Relaxed structures from a DFT study of one Ne atom in organosilicate glass (SiCOH) with two methyl groups to three Si (modelled as Si27C18O45H54)

They can include metastable forms, forms that only their symmetry keeps from distorting, and reference structures, such as a clean host or a free molecule. Many lattices were held, and may come from another functional. Learned potentials proposed many of the starting structures, and made any amorphous part.

A cell of the film with one added Ne (18 C, 54 H, 1 Ne, 45 O and 27 Si atoms), relaxed in r2SCAN+rVV10:
145
Lattice="12.579 0.0609 0.2249 0.062 11.8359 0.0011 0.2299 -0.0009 12.4264" pbc="T T T"
O 0.969 9.616 0.176
H 7.384 8.237 0.295
O 8.185 11.236 0.291
O 12.042 0.072 0.382
H 2.927 4.29 0.42
C 6.52 8.903 0.395
Si 2.532 9.221 0.363
Si 4.372 11.783 0.488
H 9.042 5.937 0.687
O 3.362 10.558 0.748
O 3.668 1.323 1.048
Si 2.204 2.022 1.005
H 5.772 8.399 1.016
H 6.026 6.143 1.141
C 10.842 9.453 1.1
Si 12.347 10.489 1.123
C 2.361 3.831 1.235
Si 7.026 10.496 1.168
H 11.627 2.97 1.258
H 1.375 4.304 1.284
H 5.557 4.444 1.333
H 10.674 6.234 1.308
O 5.76 11.521 1.267
H 9.968 10.02 1.425
H 9.917 4.651 1.532
C 9.726 5.728 1.517
H 2.276 7.032 1.479
H 4.396 5.73 1.687
C 2.704 8.007 1.736
H 10.96 8.581 1.75
C 5.447 5.449 1.758
H 3.745 7.858 2.035
O 1.248 1.411 2.156
H 2.881 4.034 2.175
O 0.225 10.813 2.429
H 9.036 1.884 2.49
H 2.169 8.387 2.615
O 7.619 10.259 2.662
O 8.519 7.8 3.039
Si 0.452 0.406 3.127
Si 8.996 6.25 3.119
O 7.702 5.308 3.455
Si 6.071 5.438 3.485
C 8.858 1.713 3.558
H 8.458 0.7 3.66
O 11.643 1.188 3.752
Si 8.213 9.23 3.769
H 10.525 10.078 3.811
H 8.093 2.426 3.883
H 2.845 5.411 3.884
Ne 4.261 10.255 4.012
H 1.088 5.371 4.155
O 5.45 4.174 4.294
O 10.075 6.074 4.337
O 5.679 6.802 4.306
O 1.366 0.136 4.436
Si 10.421 1.964 4.483
C 9.742 9.879 4.548
O 10.795 3.557 4.553
C 2.064 5.418 4.649
O 7.061 8.972 4.906
H 4.998 1.293 5.13
H 9.566 10.794 5.119
O 1.964 2.589 5.175
H 2.135 6.379 5.17
H 10.123 9.12 5.24
Si 10.346 4.874 5.392
H 6.682 1.649 5.548
Si 6.391 7.63 5.511
Si 1.605 1.104 5.708
C 5.641 1.824 5.839
Si 5.31 3.625 5.832
Si 2.285 4.047 5.853
O 10.327 1.442 6.032
O 9.005 4.545 6.246
O 7.558 6.728 6.186
O 3.82 4.004 6.4
O 11.545 5.302 6.401
H 7.387 11.065 6.426
O 2.793 0.547 6.642
O 0.263 1.105 6.59
O 5.3 7.979 6.641
H 5.495 1.382 6.827
O 6.393 4.408 6.765
H 12.657 7.933 6.938
H 11.631 9.371 6.896
Si 7.738 5.295 6.952
O 1.244 4.226 7.106
O 4.088 10.187 7.243
H 8.423 0.285 7.334
Si 11.362 1.577 7.274
H 8.778 10.379 7.279
C 7.997 11.144 7.332
C 12.071 8.618 7.559
Si 12.24 4.513 7.664
Si 2.938 11.202 7.744
O 11.435 3.098 7.817
O 1.528 10.435 7.815
Si 4.871 8.922 7.874
H 11.252 8.049 8.009
O 10.856 0.561 8.419
Si 0.508 9.434 8.588
C 8.043 5.573 8.743
O 6.155 9.462 8.701
H 4.168 2.89 8.821
Si 6.953 10.888 8.811
O 5.832 0.288 8.94
H 8.843 6.306 8.889
O 3.911 8.089 8.858
H 7.141 5.966 9.225
O 3.302 11.793 9.206
H 8.327 4.646 9.251
C 12.076 5.409 9.255
H 12.588 6.373 9.261
H 2.493 5.468 9.458
H 11.023 5.566 9.508
O 1.361 8.415 9.524
Si 4.544 0.703 9.849
C 4.304 2.523 9.845
O 12.104 10.394 9.752
Si 11.432 11.856 9.861
H 12.52 4.789 10.041
Si 2.806 7.846 10.024
H 7.949 2.082 10.069
O 7.821 10.822 10.184
H 5.157 3.053 10.281
O 12.442 1.106 10.425
H 3.402 2.782 10.408
C 2.71 6.042 10.365
H 3.672 5.693 10.756
O 10.181 11.757 10.862
C 7.935 1.718 11.103
H 1.938 5.814 11.108
Si 8.602 11.813 11.211
O 4.818 0.097 11.33
O 3.283 8.646 11.359
H 6.911 1.797 11.478
H 8.559 2.386 11.706
H 6.322 9.056 11.824
Si 12.708 1.407 12.005
O 1.719 1.656 11.998
H 11.921 3.755 12.096
H 10.629 2.605 12.464
H 10.881 9.102 12.505
C 11.692 2.818 12.612

A cell of the film with one added Ne (18 C, 54 H, 1 Ne, 45 O and 27 Si atoms), relaxed in r2SCAN+rVV10:
145
Lattice="12.579 0.0609 0.2249 0.062 11.8359 0.0011 0.2299 -0.0009 12.4264" pbc="T T T"
O 0.977 9.697 0.132
H 7.368 8.222 0.323
Si 2.515 9.223 0.342
O 8.199 11.215 0.295
O 11.994 0.107 0.406
H 2.952 4.265 0.401
C 6.511 8.896 0.419
Si 4.374 11.758 0.505
H 9.034 5.947 0.684
O 3.401 10.506 0.784
Si 2.2 2.009 1.01
H 5.761 8.407 1.05
O 3.652 1.288 1.068
H 6.03 6.136 1.148
C 10.865 9.439 1.099
Si 12.342 10.516 1.116
H 11.618 3.003 1.229
C 2.382 3.818 1.22
Si 7.034 10.492 1.176
H 1.4 4.302 1.266
H 5.544 4.442 1.339
H 10.668 6.236 1.304
H 2.239 6.975 1.329
O 5.777 11.529 1.268
H 9.979 9.979 1.436
H 9.906 4.655 1.523
C 9.719 5.732 1.512
H 4.396 5.741 1.693
C 2.604 7.95 1.671
H 11.016 8.569 1.747
C 5.444 5.447 1.764
H 3.622 7.822 2.05
O 1.231 1.43 2.166
H 2.904 4.024 2.158
O 0.231 10.819 2.424
H 9.028 1.885 2.495
H 1.983 8.262 2.518
O 7.63 10.265 2.67
O 8.516 7.8 3.043
Si 0.445 0.412 3.131
Si 8.994 6.251 3.118
O 7.702 5.307 3.457
Si 6.072 5.434 3.49
C 8.849 1.717 3.564
H 8.449 0.704 3.668
O 11.629 1.179 3.759
Si 8.213 9.23 3.776
H 10.527 10.064 3.824
H 8.084 2.43 3.887
H 2.862 5.407 3.885
H 1.104 5.375 4.147
O 5.456 4.169 4.301
O 10.078 6.075 4.332
O 5.676 6.796 4.312
O 1.361 0.142 4.438
Si 10.414 1.966 4.487
O 10.796 3.557 4.552
C 2.077 5.419 4.646
C 9.743 9.869 4.561
Ne 3.072 9.191 4.708
O 7.049 8.977 4.902
H 9.572 10.784 5.133
H 5.014 1.291 5.162
O 1.965 2.592 5.183
H 2.149 6.381 5.165
H 10.119 9.105 5.252
Si 10.348 4.877 5.388
Si 6.388 7.632 5.511
H 6.697 1.658 5.576
Si 1.604 1.107 5.712
Si 5.316 3.63 5.843
C 5.655 1.831 5.866
Si 2.29 4.051 5.857
O 10.322 1.449 6.038
O 9.008 4.552 6.245
O 7.564 6.737 6.182
O 3.824 4.008 6.407
O 11.549 5.306 6.396
H 7.377 11.058 6.438
O 2.794 0.544 6.639
O 0.261 1.106 6.595
O 5.301 7.98 6.643
O 6.398 4.422 6.772
H 5.511 1.397 6.858
H 12.675 7.936 6.91
H 11.656 9.379 6.859
Si 7.745 5.306 6.952
O 1.248 4.237 7.107
H 8.41 0.279 7.35
Si 11.36 1.584 7.276
O 4.109 10.201 7.26
H 8.774 10.374 7.286
C 7.988 11.135 7.343
C 12.083 8.621 7.525
Si 12.243 4.521 7.662
Si 2.943 11.205 7.747
O 11.439 3.105 7.817
O 1.541 10.424 7.81
Si 4.872 8.918 7.879
H 11.255 8.053 7.961
O 10.851 0.569 8.421
Si 0.508 9.428 8.569
C 8.056 5.593 8.741
O 6.155 9.442 8.719
H 4.188 2.886 8.847
O 3.897 8.08 8.843
Si 6.95 10.871 8.825
H 8.86 6.323 8.88
O 5.828 0.27 8.962
H 7.158 5.995 9.222
O 3.292 11.806 9.208
H 8.336 4.668 9.254
C 12.075 5.418 9.251
H 12.582 6.385 9.257
H 2.495 5.461 9.469
H 11.022 5.569 9.506
O 1.346 8.399 9.51
O 12.1 10.387 9.729
Si 4.539 0.692 9.866
C 4.318 2.515 9.871
Si 11.432 11.85 9.854
H 12.523 4.801 10.037
Si 2.795 7.844 10.012
H 7.946 2.068 10.082
O 7.824 10.802 10.194
H 5.174 3.036 10.311
O 12.445 1.091 10.428
H 3.416 2.781 10.432
C 2.708 6.043 10.372
H 3.672 5.702 10.766
O 10.183 11.743 10.858
C 7.933 1.698 11.114
H 1.938 5.816 11.116
Si 8.607 11.796 11.216
O 4.795 0.071 11.343
O 3.273 8.666 11.333
H 6.908 1.77 11.489
H 8.552 2.365 11.722
H 6.309 9.043 11.85
Si 12.699 1.415 12.004
O 1.714 1.637 12.005
H 11.971 3.786 12.069
H 10.64 2.671 12.405
H 10.904 9.085 12.506
C 11.705 2.855 12.578

A cell of the film with one added Ne (18 C, 54 H, 1 Ne, 45 O and 27 Si atoms), relaxed in r2SCAN+rVV10:
145
Lattice="12.579 0.0609 0.2249 0.062 11.8359 0.0011 0.2299 -0.0009 12.4264" pbc="T T T"
H 10.351 2.33 0.185
H 7.494 8.261 0.216
C 11.396 2.646 0.269
C 6.6 8.891 0.281
O 0.934 9.358 0.347
O 8.123 11.31 0.281
O 12.294 11.762 0.264
Si 2.545 9.167 0.412
Si 4.323 11.78 0.447
H 2.917 4.323 0.462
O 3.217 10.627 0.639
H 9.065 5.859 0.716
H 5.835 8.337 0.833
O 3.666 1.338 1.019
Si 2.201 2.041 0.992
C 10.772 9.503 1.087
Si 12.359 10.406 1.14
Si 6.998 10.48 1.123
H 6.072 6.142 1.158
H 11.613 2.805 1.331
C 2.362 3.843 1.273
H 1.375 4.313 1.344
H 5.599 4.443 1.335
H 10.676 6.256 1.338
O 5.671 11.42 1.255
H 9.941 10.15 1.374
H 9.997 4.643 1.604
C 9.753 5.708 1.555
H 4.43 5.728 1.669
H 2.506 7.081 1.717
C 5.479 5.446 1.761
C 2.939 8.08 1.844
H 10.791 8.634 1.751
H 4.01 7.974 2.033
O 1.24 1.389 2.118
H 2.893 4.023 2.211
O 0.177 10.818 2.437
H 9.013 1.927 2.494
O 7.581 10.23 2.619
H 2.493 8.521 2.743
O 8.502 7.786 3.036
Si 0.436 0.414 3.112
Si 8.994 6.243 3.141
O 7.705 5.296 3.483
Si 6.074 5.428 3.498
H 8.463 0.708 3.643
C 8.848 1.728 3.56
O 11.64 1.224 3.739
Si 8.18 9.224 3.745
H 10.484 10.094 3.784
H 8.076 2.423 3.906
H 2.839 5.436 3.917
Ne 12.472 8.027 3.997
H 1.079 5.362 4.163
O 5.441 4.164 4.295
O 5.67 6.784 4.325
O 1.351 0.151 4.422
O 10.066 6.092 4.369
Si 10.413 1.981 4.482
C 9.7 9.898 4.521
O 10.779 3.573 4.569
C 2.047 5.424 4.67
O 7.027 8.973 4.885
H 5.011 1.296 5.146
H 9.513 10.819 5.079
O 1.938 2.596 5.189
H 2.091 6.384 5.197
H 10.085 9.151 5.226
Si 10.34 4.888 5.417
Si 6.378 7.633 5.517
H 6.691 1.664 5.57
Si 1.587 1.104 5.706
Si 5.305 3.63 5.839
C 5.648 1.832 5.857
Si 2.273 4.049 5.87
O 10.321 1.439 6.025
O 7.558 6.748 6.194
O 9.001 4.561 6.276
O 3.812 4.002 6.406
O 11.546 5.309 6.422
H 7.372 11.056 6.403
O 2.781 0.543 6.63
O 0.248 1.084 6.595
O 5.294 7.981 6.655
H 5.502 1.391 6.845
O 6.384 4.429 6.764
H 11.667 9.33 6.872
Si 7.728 5.315 6.964
H 12.695 7.897 6.974
O 1.241 4.23 7.13
O 4.082 10.19 7.242
H 8.411 0.289 7.294
Si 11.349 1.571 7.273
H 8.772 10.384 7.254
C 7.988 11.146 7.304
C 12.093 8.595 7.565
Si 12.234 4.509 7.682
Si 2.931 11.206 7.74
O 11.43 3.092 7.811
O 1.524 10.437 7.824
Si 4.867 8.931 7.885
H 11.265 8.033 8.008
O 10.828 0.564 8.422
Si 0.505 9.436 8.597
O 6.156 9.478 8.703
H 4.157 2.905 8.797
C 8.018 5.598 8.758
Si 6.955 10.905 8.791
O 5.833 0.304 8.914
H 8.79 6.361 8.908
O 3.91 8.114 8.886
H 7.102 5.955 9.241
O 3.302 11.809 9.196
H 8.338 4.682 9.263
C 12.05 5.387 9.281
H 12.57 6.347 9.31
H 2.465 5.475 9.376
H 10.994 5.552 9.512
O 1.359 8.433 9.552
O 12.087 10.398 9.743
Si 4.548 0.722 9.826
C 4.303 2.54 9.821
Si 11.421 11.864 9.86
H 7.962 2.102 10.007
Si 2.795 7.829 10.035
H 12.47 4.754 10.071
H 5.157 3.074 10.249
O 7.834 10.855 10.159
C 2.695 6.013 10.302
O 12.437 1.122 10.403
H 3.404 2.797 10.39
H 3.661 5.646 10.666
O 10.184 11.774 10.887
C 7.946 1.762 11.048
H 1.933 5.758 11.046
Si 8.594 11.853 11.195
O 4.837 0.117 11.305
H 6.921 1.854 11.42
O 3.266 8.566 11.409
H 8.573 2.438 11.636
H 6.462 9.06 11.69
Si 12.738 1.355 11.989
O 1.72 1.73 11.969
H 11.731 3.604 12.177
H 10.817 9.154 12.491

A cell of the film with one added Ne (18 C, 54 H, 1 Ne, 45 O and 27 Si atoms), relaxed in r2SCAN+rVV10:
145
Lattice="12.579 0.0609 0.2249 0.062 11.8359 0.0011 0.2299 -0.0009 12.4264" pbc="T T T"
C 11.411 2.739 0.219
H 7.438 8.264 0.222
O 0.932 9.494 0.245
C 6.553 8.899 0.332
O 8.138 11.286 0.283
O 12.175 11.848 0.35
Si 2.522 9.197 0.364
H 2.899 4.309 0.46
Si 4.337 11.78 0.475
H 9.051 5.897 0.701
O 3.277 10.591 0.706
H 5.819 8.356 0.935
O 3.657 1.331 1.036
Si 2.19 2.027 1.007
H 6.045 6.127 1.143
C 10.787 9.48 1.101
Si 12.337 10.448 1.14
Si 7.004 10.49 1.144
H 11.624 2.92 1.279
C 2.345 3.833 1.273
H 1.356 4.299 1.34
H 5.58 4.426 1.334
H 10.673 6.229 1.332
O 5.704 11.467 1.273
H 9.936 10.089 1.408
C 9.732 5.709 1.538
H 2.419 6.998 1.466
H 9.941 4.635 1.567
H 4.41 5.708 1.672
C 2.8 7.992 1.726
C 5.461 5.431 1.755
H 10.851 8.606 1.754
H 3.852 7.897 2.008
O 1.236 1.387 2.143
H 2.873 4.021 2.211
O 0.195 10.802 2.444
H 9.018 1.909 2.496
H 2.256 8.333 2.614
O 7.602 10.242 2.634
O 8.5 7.785 3.031
Si 0.432 0.401 3.127
Si 8.986 6.24 3.131
O 7.696 5.294 3.474
Si 6.065 5.423 3.489
H 8.453 0.702 3.649
C 8.844 1.719 3.562
O 11.629 1.2 3.748
Si 8.189 9.22 3.751
H 10.502 10.066 3.806
H 8.074 2.421 3.899
H 2.828 5.446 3.912
H 1.067 5.368 4.159
O 5.434 4.159 4.289
O 5.665 6.784 4.311
O 1.342 0.141 4.441
O 10.061 6.082 4.355
Si 10.408 1.97 4.486
C 9.712 9.875 4.537
O 10.774 3.563 4.566
C 2.036 5.427 4.666
O 7.032 8.969 4.883
Ne 2.37 9.11 5.041
H 9.532 10.794 5.099
H 4.998 1.284 5.154
O 1.93 2.595 5.182
H 2.078 6.383 5.2
H 10.083 9.119 5.239
Si 10.332 4.881 5.409
Si 6.371 7.63 5.507
H 6.679 1.657 5.567
Si 1.582 1.107 5.714
Si 5.294 3.624 5.832
C 5.637 1.826 5.857
Si 2.263 4.049 5.862
O 10.316 1.441 6.034
O 7.542 6.742 6.194
O 8.994 4.56 6.27
O 3.803 4.001 6.398
O 11.538 5.305 6.412
H 7.372 11.054 6.414
O 2.781 0.555 6.637
O 0.246 1.096 6.607
O 5.277 7.991 6.63
H 5.496 1.392 6.849
O 6.375 4.42 6.756
H 11.682 9.379 6.834
H 12.692 7.932 6.918
Si 7.717 5.307 6.961
O 1.233 4.227 7.124
H 8.408 0.281 7.315
Si 11.344 1.578 7.281
O 4.098 10.214 7.256
H 8.771 10.377 7.263
C 7.985 11.138 7.317
C 12.092 8.625 7.516
Si 12.228 4.514 7.676
Si 2.937 11.22 7.749
O 11.421 3.099 7.822
O 1.534 10.442 7.822
H 11.254 8.065 7.942
Si 4.864 8.93 7.872
O 10.826 0.569 8.428
Si 0.502 9.436 8.569
O 6.156 9.453 8.7
H 4.171 2.902 8.824
C 7.994 5.578 8.758
O 3.896 8.098 8.849
Si 6.951 10.883 8.802
O 5.83 0.283 8.935
H 8.799 6.3 8.926
H 7.086 5.981 9.22
O 3.296 11.825 9.205
H 8.252 4.644 9.268
C 12.053 5.415 9.264
H 12.566 6.378 9.268
H 2.48 5.468 9.443
H 10.997 5.576 9.504
O 1.342 8.41 9.511
O 12.084 10.388 9.726
Si 4.55 0.715 9.847
C 4.33 2.538 9.845
Si 11.419 11.852 9.86
H 7.962 2.073 10
Si 2.788 7.846 10.011
H 12.487 4.8 10.059
O 7.828 10.824 10.17
H 5.198 3.061 10.259
C 2.7 6.042 10.349
O 12.436 1.1 10.419
H 3.444 2.807 10.429
H 3.665 5.694 10.736
O 10.181 11.747 10.88
C 7.95 1.737 11.043
H 1.932 5.811 11.095
Si 8.594 11.828 11.195
O 4.822 0.102 11.325
O 3.261 8.65 11.345
H 6.929 1.838 11.422
H 8.586 2.413 11.624
H 6.357 9.062 11.763
Si 12.71 1.382 12.002
O 1.708 1.694 11.99
H 11.781 3.677 12.102
H 10.831 9.135 12.504
H 10.587 2.454 12.563

A cell of the film with one added Ne (18 C, 54 H, 1 Ne, 45 O and 27 Si atoms), relaxed in r2SCAN+rVV10:
145
Lattice="12.579 0.0609 0.2249 0.062 11.8359 0.0011 0.2299 -0.0009 12.4264" pbc="T T T"
O 0.991 9.659 0.141
H 7.411 8.266 0.284
Si 2.539 9.219 0.348
O 8.214 11.262 0.309
O 12.033 0.09 0.384
H 2.963 4.279 0.404
C 6.549 8.931 0.401
Si 4.39 11.78 0.49
H 8.989 5.957 0.663
O 3.407 10.531 0.736
Si 2.211 2.021 1.003
H 5.805 8.421 1.02
O 3.665 1.304 1.062
C 10.871 9.448 1.096
Si 12.363 10.504 1.111
H 11.616 2.977 1.234
C 2.389 3.83 1.219
H 6.032 6.202 1.183
Si 7.054 10.519 1.181
H 1.408 4.314 1.263
H 5.581 4.495 1.321
H 10.635 6.242 1.251
O 5.782 11.538 1.27
H 9.994 10.002 1.433
H 9.876 4.66 1.48
C 9.69 5.738 1.476
H 2.228 7.036 1.46
H 4.4 5.757 1.695
C 2.667 8.004 1.726
H 11.008 8.576 1.743
C 5.453 5.485 1.772
H 3.703 7.838 2.035
O 1.243 1.433 2.156
H 2.908 4.032 2.16
O 0.256 10.816 2.415
H 9.044 1.876 2.478
H 2.128 8.392 2.598
O 7.641 10.278 2.677
O 8.525 7.808 3.032
Si 0.464 0.409 3.122
Si 8.996 6.255 3.097
C 8.865 1.721 3.548
O 7.706 5.317 3.457
Si 6.075 5.444 3.498
H 8.452 0.716 3.663
O 11.643 1.164 3.749
Si 8.226 9.233 3.775
H 10.543 10.062 3.826
H 8.111 2.449 3.866
H 2.866 5.398 3.868
H 1.111 5.375 4.148
O 5.46 4.167 4.29
O 10.099 6.067 4.292
O 5.686 6.793 4.343
O 1.383 0.145 4.429
Si 10.431 1.962 4.47
O 10.828 3.55 4.525
C 2.089 5.419 4.637
C 9.757 9.869 4.561
O 7.07 8.972 4.906
H 9.586 10.785 5.132
H 5.017 1.289 5.154
O 1.985 2.594 5.176
H 2.17 6.383 5.15
H 10.13 9.105 5.253
Si 10.368 4.871 5.352
Si 6.412 7.632 5.531
H 6.703 1.658 5.553
Si 1.619 1.109 5.704
Si 5.326 3.628 5.833
Si 2.303 4.054 5.85
C 5.663 1.829 5.852
O 10.331 1.453 6.024
O 9.019 4.537 6.191
O 7.591 6.737 6.197
O 3.837 4.011 6.404
O 11.557 5.306 6.37
H 7.391 11.03 6.449
O 2.803 0.547 6.642
O 0.27 1.113 6.577
O 5.335 7.991 6.669
H 5.529 1.395 6.846
O 6.415 4.418 6.755
Si 7.773 5.287 6.931
H 12.696 7.946 6.925
H 11.674 9.386 6.858
O 1.255 4.242 7.095
H 8.436 0.249 7.347
Si 11.37 1.589 7.262
O 4.081 10.179 7.266
H 8.774 10.34 7.312
C 8 11.113 7.355
C 12.095 8.631 7.532
Si 12.248 4.527 7.642
O 11.447 3.11 7.802
O 1.524 10.463 7.834
Si 2.942 11.212 7.755
Si 4.872 8.919 7.9
H 11.264 8.062 7.959
O 10.865 0.575 8.41
Si 0.505 9.445 8.584
C 8.118 5.526 8.72
H 4.18 2.91 8.827
O 6.136 9.47 8.752
Si 6.951 10.889 8.837
O 5.842 0.303 8.943
H 8.867 6.309 8.869
O 3.905 8.061 8.857
H 8.48 4.605 9.187
C 12.068 5.43 9.226
H 7.206 5.837 9.236
H 12.571 6.399 9.232
O 3.312 11.815 9.21
H 2.422 5.469 9.431
H 11.012 5.579 9.47
O 1.356 8.426 9.521
O 12.082 10.39 9.743
C 4.321 2.542 9.85
Si 4.556 0.721 9.853
Si 11.434 11.865 9.851
H 12.51 4.818 10.018
Si 2.791 7.831 10.018
H 7.955 2.117 10.098
O 7.816 10.841 10.213
H 5.18 3.067 10.28
C 2.641 6.028 10.348
O 12.46 1.099 10.416
H 3.425 2.806 10.419
H 3.578 5.638 10.757
O 10.182 11.787 10.854
C 7.935 1.741 11.127
H 1.844 5.823 11.07
Ne 5.813 6.623 11.057
Si 8.609 11.838 11.226
O 4.832 0.115 11.333
O 3.286 8.62 11.353
H 6.908 1.81 11.496
H 8.55 2.404 11.743
H 6.344 9.098 11.836
Si 12.717 1.412 11.994
O 1.729 1.651 11.996
H 11.967 3.774 12.081
H 10.645 2.645 12.404
H 10.904 9.098 12.503
C 11.707 2.837 12.582

A cell of the film with one added Ne (18 C, 54 H, 1 Ne, 45 O and 27 Si atoms), relaxed in r2SCAN+rVV10:
145
Lattice="12.579 0.0609 0.2249 0.062 11.8359 0.0011 0.2299 -0.0009 12.4264" pbc="T T T"
O 0.956 9.677 0.141
H 7.389 8.218 0.326
O 8.183 11.223 0.294
O 11.971 0.089 0.406
H 2.934 4.251 0.381
C 6.525 8.887 0.402
Si 2.497 9.213 0.35
Si 4.358 11.754 0.495
H 9.034 5.963 0.685
O 3.377 10.509 0.766
Si 2.185 1.997 1.004
H 5.762 8.393 1.012
O 3.642 1.285 1.065
H 6 6.124 1.144
C 10.847 9.424 1.116
Si 12.323 10.502 1.123
H 11.579 2.97 1.225
C 2.356 3.81 1.197
H 1.371 4.289 1.226
Si 7.023 10.486 1.17
H 5.53 4.427 1.348
H 10.665 6.246 1.313
O 5.757 11.511 1.261
H 2.163 7.011 1.421
H 9.957 9.972 1.429
H 9.902 4.662 1.515
C 9.716 5.74 1.514
H 4.372 5.716 1.702
C 2.604 7.973 1.708
C 5.424 5.434 1.768
H 10.991 8.572 1.787
H 3.636 7.797 2.023
H 2.865 4.028 2.139
O 1.221 1.425 2.168
O 0.218 10.815 2.427
H 9.02 1.872 2.491
H 2.058 8.346 2.583
O 7.612 10.258 2.667
Si 0.434 0.407 3.133
Si 8.984 6.25 3.12
O 8.507 7.799 3.05
O 7.691 5.304 3.449
Si 6.061 5.431 3.491
C 8.838 1.711 3.56
H 8.432 0.701 3.667
O 11.619 1.175 3.761
Si 8.199 9.229 3.778
H 10.513 10.071 3.83
H 8.075 2.429 3.876
H 2.821 5.386 3.873
H 1.066 5.363 4.161
O 5.447 4.171 4.311
O 10.063 6.068 4.337
O 5.671 6.797 4.309
O 1.35 0.137 4.44
Si 10.4 1.96 4.486
O 10.782 3.55 4.553
C 2.047 5.409 4.645
C 9.725 9.878 4.564
O 7.04 8.975 4.909
H 9.548 10.796 5.13
H 5.001 1.297 5.161
O 1.958 2.585 5.187
H 2.13 6.375 5.155
H 10.098 9.12 5.261
Si 10.329 4.867 5.391
Si 6.38 7.627 5.514
H 6.68 1.665 5.59
Si 1.59 1.102 5.715
C 5.636 1.835 5.872
Si 5.298 3.634 5.852
Si 2.27 4.046 5.86
O 10.305 1.444 6.038
O 8.983 4.536 6.238
O 7.555 6.73 6.185
O 3.805 4.014 6.41
O 11.523 5.295 6.406
H 7.369 11.069 6.435
O 0.244 1.107 6.591
O 5.289 7.967 6.645
O 2.772 0.537 6.651
O 6.375 4.425 6.787
H 5.486 1.398 6.862
H 12.644 7.892 6.936
H 11.631 9.337 6.864
Si 7.73 5.299 6.955
O 1.226 4.227 7.109
O 4.06 10.169 7.239
Si 11.343 1.576 7.277
H 8.755 10.381 7.295
C 7.973 11.145 7.344
H 8.401 0.286 7.352
C 12.055 8.588 7.542
Si 12.221 4.51 7.669
Si 2.91 11.183 7.744
O 11.418 3.094 7.828
O 1.498 10.418 7.804
Si 4.85 8.91 7.875
H 11.225 8.029 7.986
O 10.839 0.552 8.415
Si 0.482 9.411 8.574
C 8.063 5.586 8.74
O 6.13 9.456 8.704
H 4.125 2.87 8.83
Si 6.923 10.885 8.818
O 5.796 0.281 8.944
H 8.902 6.278 8.863
O 3.891 8.071 8.855
H 7.19 6.036 9.224
O 3.269 11.761 9.212
H 8.306 4.654 9.261
C 12.058 5.41 9.258
H 12.571 6.374 9.262
H 2.473 5.451 9.451
H 11.006 5.568 9.514
O 1.338 8.396 9.513
O 12.069 10.365 9.734
Si 4.504 0.682 9.856
C 4.252 2.501 9.854
Si 11.412 11.833 9.851
H 12.503 4.792 10.046
Si 2.782 7.829 10.016
H 7.965 2.099 10.095
O 7.784 10.822 10.195
H 5.099 3.033 10.3
Ne 9.652 8.423 10.318
O 12.433 1.067 10.424
H 3.344 2.754 10.41
C 2.689 6.025 10.358
H 3.654 5.679 10.747
O 10.158 11.739 10.85
C 7.921 1.713 11.12
H 1.92 5.795 11.103
Si 8.584 11.806 11.214
O 4.784 0.076 11.335
O 3.253 8.633 11.351
H 6.886 1.783 11.466
H 8.525 2.368 11.757
H 6.349 9.034 11.821
Si 12.683 1.393 12.001
O 1.699 1.607 12.005
H 12.005 3.776 12.084
H 10.637 2.689 12.354
H 10.9 9.044 12.531
C 11.699 2.844 12.568
